Relaxed point defects in Zn3I2O9 (R3)

Each is one defect in a periodic cell, named by the atoms that it adds and removes. Nearby atoms may have rearranged, and its site needn't be the most stable one. Unless it was free, the lattice is the bulk crystal's, which may come from another functional.

Zn in place of one I atom (I15O72Zn25, charge +1, atomic moments summing to 1.8 μB), loosely relaxed in r2SCAN+rVV10:
112
Lattice="-10.4578 0 0 -5.2289 -9.0567 0 -5.2289 -3.0189 14.6059" pbc="T T T"
Zn -5.255 -6.068 0.54
Zn -7.844 -1.528 0.538
Zn -2.628 -1.484 0.539
Zn -10.454 -6.059 0.604
O -13.779 -6.273 1.149
O -3.731 -3.074 1.12
O -11.151 -1.751 1.145
O -13.888 -8.852 1.178
O -8.662 -8.837 1.185
O -11.586 -7.636 1.194
O -6.336 -7.62 1.185
O -8.561 -6.206 1.198
O -11.267 -4.327 1.217
O -6.023 -4.294 1.166
O -8.954 -3.102 1.168
O -5.929 -1.696 1.154
Zn -13.109 -4.558 1.88
Zn -15.71 -9.099 1.992
Zn -10.449 -9.06 2.005
Zn -7.828 -4.547 1.987
I -5.213 -3.018 2.335
I -13.086 -7.596 2.378
I -10.436 -3.048 2.38
I -7.822 -7.569 2.492
O -12.318 -9.002 3.34
O -14.683 -7.537 3.319
O -12.272 -6.237 3.346
O -9.657 -4.429 3.343
O -4.4 -4.409 3.28
O -6.794 -2.977 3.334
O -9.609 -1.67 3.318
O -4.374 -1.657 3.289
O -6.947 -9.096 3.367
O -6.895 -6.073 3.415
O -12.029 -2.999 3.352
O -9.595 -7.562 3.524
Zn -2.443 -1.542 4.643
Zn -5.259 -6.082 4.652
Zn -7.793 -1.504 4.679
Zn -10.367 -6.193 4.841
I -13.027 -4.631 5.107
I -10.399 -9.183 5.245
I -7.825 -4.475 5.216
I -15.595 -9.076 5.262
O -8.743 -9.423 5.927
O -14.12 -5.818 5.916
O -6.132 -4.623 5.946
O -3.209 -3.084 5.913
O -13.946 -9.312 6.012
O -16.21 -7.546 6.03
O -11.462 -4.922 5.973
O -8.402 -2.954 6.011
O -8.775 -5.756 6.082
O -6.049 -1.552 6.064
O -11.39 -1.296 6.052
O -10.938 -7.712 6.156
Zn -4.999 -3.113 6.829
I -7.884 -7.568 8.125
I -13.088 -7.546 8.159
I -10.491 -3.038 8.151
O -5.189 -4.157 8.575
O -4.43 -2.052 8.655
O -14.706 -10.771 8.852
O -17.672 -9.057 8.899
O -9.496 -7.462 8.923
O -14.725 -7.308 8.891
O -12.186 -6.194 8.938
O -6.994 -6.232 8.946
O -12.448 -9.013 9.007
O -9.755 -4.47 8.96
O -12.079 -2.876 9
O -4.969 -3.053 9.377
Zn -10.471 -6.042 9.942
Zn -18.263 -10.53 10.044
Zn -15.784 -6.055 9.995
Zn -13.283 -10.382 10.166
O -16.513 -10.393 11.32
O -11.351 -10.422 11.257
O -8.912 -9.082 11.263
O -14.151 -8.96 11.323
O -16.551 -7.606 11.315
O -11.301 -7.599 11.296
O -8.717 -5.865 11.288
O -13.963 -5.819 11.258
O -11.485 -4.51 11.308
O -6.264 -4.504 11.262
O -13.863 -3.011 11.323
O -8.648 -3.049 11.262
I -15.753 -8.988 12.249
I -10.529 -9.031 12.168
Zn -7.922 -7.513 12.219
I -13.104 -4.466 12.181
I -7.881 -4.474 12.171
Zn -13.123 -7.478 12.28
Zn -10.489 -2.963 12.268
Zn -5.276 -2.973 12.284
O -9.842 -10.361 13.425
O -12.005 -8.95 13.425
O -9.679 -7.776 13.407
O -12.443 -5.829 13.425
O -7.215 -5.811 13.423
O -14.602 -4.387 13.426
O -9.388 -4.384 13.399
O -7.065 -3.231 13.427
O -15.043 -10.319 13.471
O -17.254 -8.933 13.46
O -14.933 -7.722 13.457
O -12.287 -3.237 13.453
Zn -10.487 -5.996 13.715
Zn -18.361 -10.536 13.813
Zn -15.741 -5.955 13.821
Zn -13.109 -10.528 14.002

Zn in place of one I atom (I15O72Zn25, charge +3), loosely relaxed in r2SCAN+rVV10:
112
Lattice="-10.4578 0 0 -5.2289 -9.0567 0 -5.2289 -3.0189 14.6059" pbc="T T T"
Zn -5.216 -6.071 0.524
Zn -7.888 -1.52 0.526
Zn -2.61 -1.492 0.507
Zn -10.478 -6.053 0.654
O -6.011 -4.312 1.133
O -3.749 -3.051 1.115
O -5.966 -1.708 1.134
O -13.878 -8.829 1.203
O -8.634 -8.801 1.191
O -6.356 -7.605 1.186
O -13.764 -6.253 1.219
O -8.555 -6.209 1.248
O -11.294 -4.309 1.241
O -9.003 -3.093 1.213
O -11.174 -1.711 1.189
O -11.57 -7.635 1.256
Zn -10.447 -9.101 1.929
Zn -13.132 -4.522 1.912
Zn -7.822 -4.509 1.896
Zn -15.702 -9.07 2.013
I -5.237 -3.022 2.317
I -13.084 -7.586 2.424
I -7.833 -7.551 2.406
I -10.502 -3.025 2.414
O -7.05 -8.964 3.331
O -4.432 -4.405 3.275
O -6.832 -3.021 3.286
O -4.433 -1.636 3.28
O -12.342 -9.011 3.382
O -14.696 -7.549 3.356
O -9.409 -7.517 3.398
O -12.245 -6.257 3.426
O -6.977 -6.197 3.37
O -9.776 -4.417 3.414
O -12.117 -2.965 3.357
O -9.67 -1.652 3.351
Zn -2.556 -1.55 4.625
Zn -5.302 -6.152 4.659
Zn -7.878 -1.435 4.662
Zn -10.496 -6.051 4.798
I -7.909 -4.477 5.121
I -10.383 -9.06 5.17
I -13.137 -4.621 5.163
I -15.708 -9.095 5.293
O -8.777 -9.371 5.933
O -6.213 -4.661 5.873
O -3.405 -3.072 5.911
O -8.393 -2.943 5.944
O -6.132 -1.394 5.937
O -14.204 -5.841 5.957
O -8.881 -5.71 6.019
O -11.509 -1.343 6.026
O -14.078 -9.343 6.059
O -10.966 -7.605 6.074
O -5.848 -7.558 6.059
O -11.585 -4.833 6.067
Zn -5.265 -3.055 6.531
I -7.769 -7.449 8.133
I -10.52 -3.032 8.144
I -13.055 -7.649 8.172
O -5.716 -3.311 8.47
O -4.024 -1.92 8.6
O -17.506 -8.953 8.833
O -14.755 -10.771 8.88
O -14.679 -7.419 8.928
O -12.398 -9.13 9.004
O -9.349 -7.431 8.999
O -12.147 -6.308 8.958
O -6.818 -6.14 8.959
O -9.808 -4.469 8.96
O -12.12 -2.835 9.012
O -4.915 -2.578 9.225
Zn -10.45 -6.073 9.97
Zn -18.034 -10.349 10.104
Zn -13.291 -10.449 10.171
Zn -15.721 -6.28 10.166
O -11.284 -10.468 11.269
O -8.82 -9.127 11.291
O -11.225 -7.664 11.289
O -13.945 -5.921 11.285
O -8.656 -5.911 11.282
O -11.47 -4.574 11.293
O -6.203 -4.546 11.257
O -13.882 -3.134 11.275
O -8.599 -3.091 11.27
O -16.454 -10.449 11.378
O -14.1 -9.03 11.384
O -16.516 -7.709 11.386
I -10.455 -9.083 12.178
I -13.087 -4.532 12.176
I -7.821 -4.525 12.161
I -15.685 -9.064 12.338
Zn -13.047 -7.533 12.276
Zn -7.871 -7.544 12.296
Zn -10.456 -3.061 12.276
Zn -5.225 -3.029 12.289
O -9.787 -10.406 13.446
O -11.949 -8.996 13.425
O -9.627 -7.819 13.416
O -12.409 -5.888 13.414
O -7.156 -5.858 13.423
O -9.331 -4.432 13.401
O -12.263 -3.286 13.43
O -7.009 -3.284 13.429
O -14.988 -10.408 13.52
O -17.191 -9.007 13.533
O -14.88 -7.793 13.528
O -14.563 -4.45 13.459
Zn -10.459 -6.038 13.719
Zn -18.317 -10.602 13.829
Zn -13.05 -10.587 13.847
Zn -15.696 -6.016 13.856

Zn in place of one I atom (I15O72Zn25, charge -1), loosely relaxed in r2SCAN+rVV10:
112
Lattice="-10.4578 0 0 -5.2289 -9.0567 0 -5.2289 -3.0189 14.6059" pbc="T T T"
Zn -5.16 -6.189 0.618
Zn -10.354 -6.058 0.554
Zn -7.901 -1.355 0.583
Zn -2.52 -1.336 0.634
O -11.171 -4.278 1.078
O -5.774 -4.487 1.182
O -3.657 -2.755 1.213
O -6.176 -1.809 1.226
O -8.67 -8.729 1.318
O -13.695 -6.113 1.328
O -8.893 -3.074 1.261
O -13.772 -8.705 1.381
O -11.411 -7.516 1.425
O -11.097 -1.627 1.372
O -6.311 -7.603 1.481
O -8.565 -6.135 1.521
Zn -13.099 -4.275 1.579
Zn -10.504 -9.298 1.655
Zn -7.542 -4.422 1.765
Zn -15.571 -8.991 2.256
I -7.868 -7.554 2.55
I -12.966 -7.394 2.482
I -10.338 -2.994 2.458
Zn -5.174 -3.075 2.599
O -9.464 -1.5 3.378
O -7.109 -8.982 3.486
O -12.145 -8.848 3.533
O -14.536 -7.515 3.499
O -12.204 -6.005 3.516
O -4.61 -1.145 3.531
O -9.5 -7.55 3.623
O -7.06 -3.447 3.605
O -12.578 -3.153 3.615
O -7.022 -6.269 3.688
O -9.286 -4.646 3.735
O -4.206 -4.587 3.675
Zn -7.891 -1.543 4.657
Zn -5.173 -6.121 4.782
Zn -2.652 -1.474 4.764
I -10.446 -9.039 4.883
Zn -10.462 -5.942 4.856
I -13.246 -4.394 4.918
I -7.848 -4.534 4.985
I -15.675 -9.074 5.401
O -11.119 -7.589 5.731
O -11.586 -4.539 5.668
O -6.227 -1.243 5.675
O -8.936 -9.2 5.842
O -13.938 -5.795 5.847
O -6.252 -4.785 5.8
O -8.435 -3.076 5.861
O -3.428 -3.01 5.876
O -8.753 -5.787 5.954
O -11.553 -1.276 6.107
O -14.087 -9.45 6.172
O -16.155 -7.539 6.24
I -13.088 -7.543 8.081
I -7.855 -7.514 8.091
I -10.515 -3.084 8.087
I -5.307 -3.053 8.06
O -12.374 -9.028 8.835
O -12.12 -6.226 8.844
O -12.156 -2.941 8.829
O -14.913 -10.749 8.888
O -9.663 -10.74 8.856
O -17.598 -8.975 8.893
O -6.914 -6.195 8.878
O -15.01 -4.46 8.895
O -6.907 -2.956 8.895
O -14.636 -7.444 8.999
O -9.435 -7.426 8.958
O -9.787 -4.453 9.006
Zn -18.375 -10.563 9.742
Zn -13.154 -10.58 9.765
Zn -15.699 -6.029 9.95
Zn -10.481 -6.06 9.988
O -11.256 -7.735 11.184
O -8.627 -5.89 11.212
O -11.526 -4.539 11.218
O -14.071 -9.192 11.33
O -16.468 -7.686 11.252
O -13.957 -5.898 11.292
O -6.235 -4.544 11.342
O -16.583 -10.488 11.353
O -11.347 -10.491 11.423
O -8.833 -9.25 11.364
O -13.873 -3.085 11.438
O -8.554 -3.017 11.41
I -15.719 -9.07 12.211
I -10.488 -9.032 12.245
Zn -13.065 -7.537 12.187
Zn -7.876 -7.539 12.178
I -13.057 -4.59 12.241
I -7.859 -4.575 12.243
Zn -10.47 -3.103 12.225
Zn -5.246 -3.074 12.33
Zn -13.081 -10.599 12.948
Zn -18.34 -10.59 12.957
O -9.628 -7.735 13.321
O -17.219 -8.984 13.401
O -12.018 -8.96 13.399
O -14.855 -7.817 13.407
O -12.352 -5.942 13.356
O -7.163 -5.932 13.407
O -9.4 -4.483 13.362
O -12.25 -3.286 13.431
O -15.02 -10.375 13.475
O -9.808 -10.347 13.543
O -14.551 -4.504 13.547
O -7.049 -3.326 13.533
Zn -15.712 -6.103 13.896
Zn -10.444 -6.052 14.405

Zn in place of one I atom (I15O72Zn25, charge -3, atomic moments summing to 1.8 μB), loosely relaxed in r2SCAN+rVV10:
112
Lattice="-10.4578 0 0 -5.2289 -9.0567 0 -5.2289 -3.0189 14.6059" pbc="T T T"
Zn -5.186 -6.107 0.597
Zn -10.459 -6.043 0.64
Zn -7.924 -1.508 0.599
Zn -2.574 -1.442 0.593
O -6.385 -7.623 1.144
O -11.119 -1.719 1.147
O -13.867 -8.769 1.152
O -8.672 -8.71 1.186
O -13.661 -6.243 1.192
O -5.837 -4.446 1.194
O -9.033 -3.158 1.189
O -3.688 -2.836 1.189
O -6.159 -1.775 1.192
O -11.474 -7.673 1.302
O -8.536 -6.098 1.3
O -11.359 -4.344 1.296
Zn -10.43 -9.349 1.852
Zn -13.331 -4.399 1.851
Zn -7.597 -4.362 1.859
Zn -15.686 -9.057 2.01
I -13.015 -7.574 2.42
I -7.843 -7.485 2.413
I -10.507 -3.055 2.415
Zn -5.228 -3.017 2.641
O -7.033 -8.937 3.28
O -14.674 -7.547 3.29
O -9.66 -1.628 3.288
O -12.405 -9.052 3.37
O -6.87 -6.216 3.365
O -12.098 -2.856 3.364
O -9.323 -7.405 3.492
O -12.199 -6.333 3.498
O -4.121 -4.523 3.545
O -9.839 -4.378 3.492
O -7.081 -3.225 3.546
O -4.473 -1.311 3.539
Zn -5.167 -6.03 4.592
Zn -7.866 -1.57 4.596
Zn -2.653 -1.457 4.584
Zn -10.465 -6.042 5.001
I -10.444 -9.079 5.071
I -13.107 -4.526 5.071
I -7.834 -4.506 5.074
I -15.688 -9.059 5.24
O -6.205 -4.748 5.826
O -3.253 -2.996 5.822
O -6.231 -1.318 5.822
O -8.871 -9.298 5.934
O -14.074 -5.781 5.937
O -8.426 -3.035 5.939
O -16.774 -10.291 6.008
O -14.084 -9.388 6.02
O -16.208 -7.506 6.019
O -11.529 -4.724 6.041
O -11.058 -7.618 6.054
O -8.798 -5.768 6.05
I -13.08 -7.564 8.111
I -7.835 -7.547 8.112
I -10.471 -3.012 8.11
I -5.234 -3.019 8.08
O -14.793 -10.742 8.938
O -9.561 -10.738 8.892
O -17.6 -8.994 8.946
O -12.39 -9.031 8.909
O -14.679 -7.432 8.945
O -9.438 -7.411 8.93
O -12.163 -6.237 8.921
O -6.906 -6.212 8.902
O -14.983 -4.465 8.898
O -9.785 -4.466 8.931
O -12.089 -2.871 8.902
O -6.84 -2.903 8.897
Zn -18.329 -10.563 9.962
Zn -13.075 -10.588 9.963
Zn -15.675 -6.02 9.961
Zn -10.467 -6.04 9.982
O -11.248 -7.681 11.233
O -8.64 -5.9 11.234
O -11.485 -4.529 11.233
O -11.264 -10.452 11.318
O -16.491 -10.442 11.337
O -14.082 -9.062 11.336
O -8.831 -9.131 11.315
O -16.485 -7.661 11.337
O -13.945 -5.898 11.313
O -6.23 -4.532 11.313
O -13.873 -3.128 11.317
O -8.591 -3.08 11.311
I -10.459 -9.031 12.208
Zn -13.056 -7.528 12.241
Zn -7.869 -7.541 12.243
I -13.048 -4.539 12.209
I -7.864 -4.541 12.205
Zn -10.448 -3.038 12.24
Zn -5.226 -3.018 12.242
I -15.686 -9.054 12.251
O -11.989 -8.968 13.393
O -9.629 -7.771 13.378
O -12.373 -5.888 13.38
O -7.153 -5.895 13.393
O -9.367 -4.445 13.378
O -12.231 -3.244 13.394
O -14.982 -10.373 13.496
O -9.808 -10.375 13.492
O -17.18 -9.004 13.495
O -14.896 -7.786 13.493
O -14.54 -4.43 13.489
O -7.022 -3.304 13.484
Zn -18.33 -10.582 13.824
Zn -13.043 -10.58 13.827
Zn -15.691 -6.005 13.833
Zn -10.46 -6.039 14.409

Zn in place of one I atom (I15O72Zn25, charge +2, atomic moments summing to 0.9 μB), loosely relaxed in r2SCAN+rVV10:
112
Lattice="-10.4578 0 0 -5.2289 -9.0567 0 -5.2289 -3.0189 14.6059" pbc="T T T"
Zn -5.213 -6.062 0.539
Zn -7.879 -1.512 0.525
Zn -2.602 -1.492 0.513
Zn -10.466 -6.044 0.608
O -6.008 -4.301 1.143
O -3.734 -3.052 1.129
O -5.954 -1.703 1.132
O -13.871 -8.818 1.198
O -8.629 -8.797 1.19
O -6.344 -7.606 1.19
O -13.757 -6.239 1.211
O -8.545 -6.206 1.237
O -11.284 -4.304 1.244
O -8.991 -3.091 1.203
O -11.166 -1.707 1.194
O -11.557 -7.623 1.251
Zn -10.444 -9.095 1.935
Zn -13.115 -4.518 1.948
Zn -7.818 -4.508 1.924
Zn -15.69 -9.065 2.024
I -5.228 -3.014 2.324
I -13.074 -7.569 2.415
I -7.824 -7.544 2.405
I -10.481 -3.02 2.413
O -7.047 -8.959 3.333
O -4.422 -4.397 3.283
O -6.825 -3.001 3.287
O -9.651 -1.643 3.346
O -4.421 -1.628 3.283
O -12.33 -8.995 3.374
O -14.682 -7.529 3.355
O -9.399 -7.501 3.396
O -12.241 -6.235 3.414
O -6.965 -6.184 3.36
O -9.736 -4.407 3.404
O -12.092 -2.964 3.369
Zn -5.283 -6.103 4.685
Zn -2.544 -1.561 4.659
Zn -7.835 -1.417 4.687
Zn -10.445 -6.012 4.803
I -10.37 -9.045 5.174
I -13.121 -4.605 5.19
I -7.84 -4.453 5.158
I -15.694 -9.076 5.284
O -8.767 -9.367 5.932
O -6.146 -4.607 5.883
O -3.376 -3.058 5.934
O -6.108 -1.372 5.943
O -14.06 -9.309 6.048
O -5.843 -7.538 6.043
O -14.166 -5.837 5.985
O -8.831 -5.691 6.035
O -8.364 -2.92 5.954
O -11.483 -1.326 6.032
O -10.934 -7.57 6.058
O -11.546 -4.814 6.057
Zn -5.17 -2.955 6.761
I -13.044 -7.597 8.169
I -7.817 -7.525 8.153
I -10.405 -3.066 8.15
O -5.94 -3.418 8.489
O -4.215 -1.993 8.633
O -14.64 -10.794 8.868
O -17.566 -9.023 8.881
O -14.684 -7.373 8.9
O -12.157 -6.232 8.943
O -12.37 -9.052 9.016
O -9.413 -7.478 8.991
O -6.879 -6.212 8.973
O -9.69 -4.512 8.953
O -11.987 -2.913 9.006
O -5.123 -2.702 9.33
Zn -18.233 -10.546 9.937
Zn -10.45 -6.066 9.938
Zn -13.203 -10.445 10.143
Zn -15.744 -6.254 10.13
O -16.497 -10.458 11.329
O -11.363 -10.461 11.322
O -8.876 -9.155 11.283
O -14.114 -9.035 11.345
O -11.26 -7.648 11.31
O -13.952 -5.917 11.285
O -8.675 -5.929 11.292
O -11.465 -4.59 11.303
O -6.205 -4.575 11.268
O -13.869 -3.124 11.275
O -8.589 -3.107 11.268
O -16.532 -7.69 11.367
I -10.489 -9.073 12.184
I -13.087 -4.537 12.174
I -7.831 -4.544 12.163
Zn -10.454 -3.049 12.216
Zn -5.232 -3.029 12.247
I -15.715 -9.083 12.274
Zn -7.899 -7.573 12.263
Zn -13.086 -7.544 12.283
O -9.82 -10.409 13.449
O -9.64 -7.822 13.427
O -12.423 -5.887 13.428
O -7.172 -5.872 13.433
O -14.573 -4.443 13.446
O -9.342 -4.435 13.401
O -12.268 -3.29 13.431
O -7.015 -3.298 13.433
O -14.997 -10.413 13.481
O -17.21 -9.018 13.501
O -11.969 -8.976 13.457
O -14.911 -7.809 13.504
Zn -10.464 -6.037 13.706
Zn -18.346 -10.603 13.77
Zn -13.052 -10.59 13.817
Zn -15.702 -6.018 13.823

Zn in place of one I atom (I15O72Zn25, charge -2, atomic moments summing to 0.9 μB), loosely relaxed in r2SCAN+rVV10:
112
Lattice="-10.4578 0 0 -5.2289 -9.0567 0 -5.2289 -3.0189 14.6059" pbc="T T T"
Zn -5.193 -6.111 0.589
Zn -10.461 -6.041 0.615
Zn -7.927 -1.502 0.587
Zn -2.57 -1.446 0.584
O -13.87 -8.779 1.197
O -8.668 -8.72 1.197
O -6.382 -7.62 1.192
O -13.675 -6.244 1.201
O -5.828 -4.454 1.225
O -9.029 -3.149 1.203
O -3.687 -2.823 1.219
O -6.173 -1.782 1.215
O -11.126 -1.718 1.192
O -11.482 -7.656 1.315
O -8.552 -6.112 1.322
O -11.345 -4.347 1.319
Zn -10.444 -9.336 1.793
Zn -13.32 -4.399 1.81
Zn -7.608 -4.377 1.812
Zn -15.691 -9.058 2.04
I -13.024 -7.562 2.424
I -7.854 -7.497 2.423
I -10.494 -3.058 2.426
Zn -5.227 -3.017 2.639
O -7.048 -8.936 3.315
O -14.669 -7.545 3.323
O -9.662 -1.636 3.321
O -12.371 -9.011 3.406
O -6.924 -6.212 3.409
O -12.079 -2.896 3.403
O -9.363 -7.445 3.485
O -12.217 -6.282 3.482
O -9.789 -4.39 3.49
O -4.477 -1.283 3.548
O -4.104 -4.542 3.556
O -7.104 -3.234 3.555
Zn -5.195 -6.077 4.612
Zn -7.892 -1.52 4.609
Zn -2.598 -1.471 4.612
Zn -10.456 -6.036 4.786
I -10.41 -9.111 5.031
I -13.143 -4.545 5.041
I -7.816 -4.461 5.042
I -15.69 -9.058 5.277
O -6.2 -4.734 5.801
O -3.259 -3.01 5.8
O -6.223 -1.318 5.79
O -8.851 -9.302 5.912
O -11.037 -7.604 5.905
O -14.084 -5.8 5.925
O -8.803 -5.761 5.909
O -11.524 -4.748 5.911
O -8.428 -3.017 5.925
O -16.763 -10.298 6.048
O -14.081 -9.373 6.048
O -16.221 -7.508 6.054
I -13.068 -7.562 8.124
I -7.839 -7.539 8.126
I -10.47 -3.021 8.119
I -5.231 -3.016 8.096
O -14.793 -10.744 8.934
O -9.561 -10.73 8.898
O -17.598 -8.991 8.944
O -12.38 -9.032 8.916
O -14.675 -7.433 8.937
O -9.449 -7.411 8.929
O -12.156 -6.227 8.924
O -6.908 -6.203 8.906
O -14.975 -4.466 8.899
O -9.775 -4.477 8.928
O -12.09 -2.879 8.906
O -6.843 -2.908 8.899
Zn -18.325 -10.563 9.961
Zn -13.076 -10.589 9.963
Zn -15.672 -6.02 9.959
Zn -10.464 -6.039 9.996
O -11.251 -7.679 11.244
O -8.64 -5.903 11.246
O -11.484 -4.528 11.242
O -11.272 -10.451 11.335
O -16.498 -10.442 11.341
O -14.077 -9.065 11.34
O -8.83 -9.133 11.33
O -16.483 -7.653 11.342
O -13.951 -5.9 11.327
O -6.227 -4.537 11.328
O -13.872 -3.122 11.33
O -8.592 -3.079 11.323
I -15.686 -9.053 12.245
I -10.461 -9.029 12.215
Zn -13.054 -7.526 12.25
I -13.049 -4.539 12.213
I -7.864 -4.542 12.211
Zn -10.45 -3.04 12.248
Zn -5.227 -3.018 12.249
Zn -7.871 -7.54 12.254
O -11.987 -8.967 13.414
O -9.633 -7.77 13.394
O -12.373 -5.885 13.393
O -7.152 -5.893 13.413
O -9.367 -4.448 13.392
O -12.233 -3.245 13.41
O -14.987 -10.374 13.5
O -9.809 -10.376 13.506
O -17.179 -8.998 13.499
O -14.894 -7.789 13.5
O -14.54 -4.426 13.503
O -7.021 -3.304 13.499
Zn -18.328 -10.577 13.778
Zn -13.046 -10.582 13.778
Zn -15.684 -6.003 13.787
Zn -10.46 -6.039 14.417

Zn in place of one O atom (I16O71Zn25, charge +2), loosely relaxed in r2SCAN+rVV10:
112
Lattice="-10.4578 0 0 -5.2289 -9.0567 0 -5.2289 -3.0189 14.6059" pbc="T T T"
Zn -10.456 -6.101 0.55
Zn -5.227 -6.084 0.495
Zn -2.619 -1.557 0.569
Zn -7.832 -1.541 0.584
O -11.22 -4.305 1.124
O -13.879 -8.866 1.235
O -8.65 -8.857 1.195
O -11.604 -7.651 1.169
O -6.357 -7.639 1.229
O -8.548 -6.267 1.187
O -13.78 -6.235 1.213
O -6.033 -4.34 1.183
O -8.939 -3.118 1.225
O -3.749 -3.138 1.167
O -11.155 -1.711 1.202
O -5.934 -1.73 1.183
Zn -15.693 -9.081 2.023
Zn -10.476 -9.098 1.998
Zn -13.042 -4.553 1.965
Zn -7.835 -4.585 2.014
I -13.092 -7.571 2.396
I -7.868 -7.59 2.404
I -10.456 -3.055 2.384
I -5.252 -3.064 2.376
O -9.483 -7.548 3.331
O -12.235 -6.202 3.334
O -9.719 -4.473 3.341
O -12.078 -3.062 3.295
O -6.851 -3.007 3.331
O -4.405 -1.694 3.329
O -12.302 -8.963 3.362
O -7.123 -8.989 3.382
O -14.679 -7.531 3.362
O -7.06 -6.214 3.374
O -4.515 -4.456 3.364
O -9.656 -1.691 3.372
Zn -10.521 -6.054 4.705
Zn -5.315 -6.012 4.729
Zn -7.881 -1.532 4.717
Zn -2.684 -1.493 4.745
I -15.71 -9.056 5.214
I -10.493 -9.074 5.228
I -13.143 -4.524 5.201
I -7.906 -4.519 5.259
O -14.101 -9.319 6.008
O -11.1 -7.557 6.022
O -5.827 -7.533 6.026
O -14.188 -5.772 6.009
O -8.961 -5.793 6.011
O -11.547 -4.836 6
O -8.5 -2.989 6.035
O -3.241 -2.994 6.009
O -11.538 -1.265 5.974
O -6.306 -1.28 6.012
O -8.913 -9.321 6.095
O -6.316 -4.797 6.097
I -13.192 -7.454 7.997
I -7.716 -7.44 8.048
I -10.713 -2.996 8.013
I -5.344 -2.914 8.231
O -15.075 -10.606 8.672
O -17.63 -8.975 8.788
O -12.477 -9.022 8.763
O -12.086 -6.299 8.817
O -14.713 -7.347 8.927
O -9.407 -7.308 8.858
O -9.82 -4.296 8.897
O -12.278 -2.883 8.92
O -6.902 -6.168 9.004
O -15.037 -4.335 8.99
O -6.933 -2.811 9.069
O -9.761 -10.557 9.171
Zn -10.603 -8.751 9.213
Zn -13.512 -10.592 9.779
Zn -18.197 -10.482 10.038
Zn -10.396 -5.838 9.967
Zn -15.64 -5.966 10.073
O -11.088 -7.797 11.07
O -14.009 -9.164 11.239
O -16.437 -10.476 11.293
O -8.623 -9.132 11.31
O -16.396 -7.677 11.293
O -13.812 -5.968 11.258
O -8.608 -5.885 11.284
O -11.404 -4.53 11.255
O -8.594 -3.101 11.317
O -6.13 -4.498 11.359
O -13.876 -3.191 11.424
I -10.35 -9.265 12.135
I -15.614 -9.086 12.199
Zn -12.923 -7.634 12.164
Zn -7.777 -7.547 12.221
I -12.99 -4.61 12.205
I -7.777 -4.507 12.201
Zn -10.409 -3.047 12.307
Zn -5.078 -3.191 12.69
O -9.604 -7.923 13.331
O -12.248 -5.987 13.333
O -14.964 -10.435 13.443
O -11.904 -9.03 13.415
O -14.741 -7.861 13.391
O -7.113 -5.873 13.432
O -17.092 -8.994 13.458
O -14.445 -4.644 13.544
O -9.266 -4.472 13.46
O -12.18 -3.372 13.475
O -6.966 -3.241 13.452
O -9.656 -10.519 13.567
Zn -18.168 -10.618 13.824
Zn -10.338 -6.123 13.753
Zn -13.052 -10.545 13.887
Zn -15.663 -6.189 13.867

Zn in place of one O atom (I16O71Zn25, charge +4), loosely relaxed in r2SCAN+rVV10:
112
Lattice="-10.4578 0 0 -5.2289 -9.0567 0 -5.2289 -3.0189 14.6059" pbc="T T T"
Zn -10.426 -6.129 0.507
Zn -5.269 -6.075 0.475
Zn -7.813 -1.501 0.513
Zn -2.651 -1.511 0.483
O -13.803 -6.308 1.11
O -8.651 -8.86 1.205
O -6.324 -7.654 1.217
O -11.565 -7.646 1.203
O -8.531 -6.25 1.159
O -11.214 -4.354 1.207
O -8.947 -3.072 1.243
O -3.713 -3.059 1.192
O -5.94 -1.694 1.211
O -13.892 -8.901 1.269
O -5.974 -4.345 1.281
O -11.288 -1.783 1.406
Zn -13.098 -4.592 1.614
Zn -7.81 -4.562 1.94
Zn -15.705 -9.124 1.997
Zn -10.461 -9.078 2.038
I -7.853 -7.581 2.335
I -13.066 -7.565 2.35
I -10.411 -3.121 2.406
I -5.207 -2.991 2.369
O -14.663 -7.485 3.318
O -9.43 -7.53 3.333
O -7.065 -6.167 3.299
O -12.269 -6.137 3.291
O -4.394 -1.627 3.339
O -12.324 -8.918 3.396
O -7.062 -8.916 3.397
O -9.639 -4.508 3.358
O -4.343 -4.381 3.378
O -6.778 -3.002 3.39
O -12.179 -3.219 3.507
O -9.725 -1.778 3.488
Zn -5.276 -5.986 4.151
Zn -10.305 -6.104 4.64
Zn -7.811 -1.568 4.69
Zn -2.593 -1.241 4.747
I -12.904 -4.386 4.943
I -15.562 -8.961 5.225
I -10.507 -9.033 5.243
I -7.754 -4.547 5.263
O -11.302 -4.662 5.701
O -15.799 -7.22 5.836
O -13.488 -2.915 5.782
O -6.028 -4.798 5.924
O -14.016 -9.372 6.037
O -11.027 -7.449 5.971
O -8.735 -5.849 6.042
O -11.563 -10.239 6.067
O -16.773 -9.936 6.142
O -8.941 -9.323 6.112
O -8.288 -3.036 6.082
Zn -5.403 -6.005 7.453
I -7.94 -7.71 8.148
I -12.951 -7.524 8.101
I -10.429 -2.972 8.121
I -5.251 -2.836 8.073
O -4.681 -4.533 8.613
O -14.695 -7.203 8.667
O -6.857 -6.316 8.751
O -12.131 -6.128 8.875
O -9.672 -4.421 8.893
O -12.066 -2.958 8.888
O -6.856 -2.85 8.875
O -14.826 -10.671 8.969
O -17.596 -9.035 9.042
O -9.472 -7.45 9.032
O -9.555 -10.754 9.096
O -12.395 -8.91 9.079
Zn -10.435 -5.926 9.918
Zn -18.224 -10.659 9.991
Zn -13.116 -10.58 9.966
Zn -15.664 -6.039 10.165
O -16.55 -10.454 11.336
O -11.334 -10.433 11.307
O -14.084 -9.078 11.267
O -8.817 -9.12 11.32
O -16.459 -7.624 11.306
O -13.903 -5.939 11.281
O -8.652 -5.916 11.269
O -11.433 -4.597 11.336
O -6.201 -4.561 11.273
O -13.861 -3.161 11.261
O -8.599 -3.096 11.301
O -11.208 -7.586 11.35
I -15.68 -9.062 12.185
I -10.449 -9.062 12.171
Zn -13.062 -7.573 12.231
Zn -7.845 -7.556 12.216
I -13.079 -4.545 12.191
I -7.828 -4.531 12.168
Zn -10.451 -3.023 12.24
Zn -5.221 -3.008 12.229
O -14.997 -10.408 13.424
O -9.795 -10.422 13.418
O -14.843 -7.823 13.434
O -9.618 -7.822 13.447
Zn -10.467 -6.06 13.43
O -12.417 -5.877 13.448
O -7.153 -5.872 13.43
O -14.585 -4.471 13.431
O -9.332 -4.463 13.407
O -12.281 -3.276 13.433
O -7.009 -3.302 13.442
O -17.16 -8.959 13.454
O -11.94 -8.975 13.451
Zn -13.054 -10.575 13.588
Zn -18.311 -10.542 13.579
Zn -15.68 -6.078 13.635
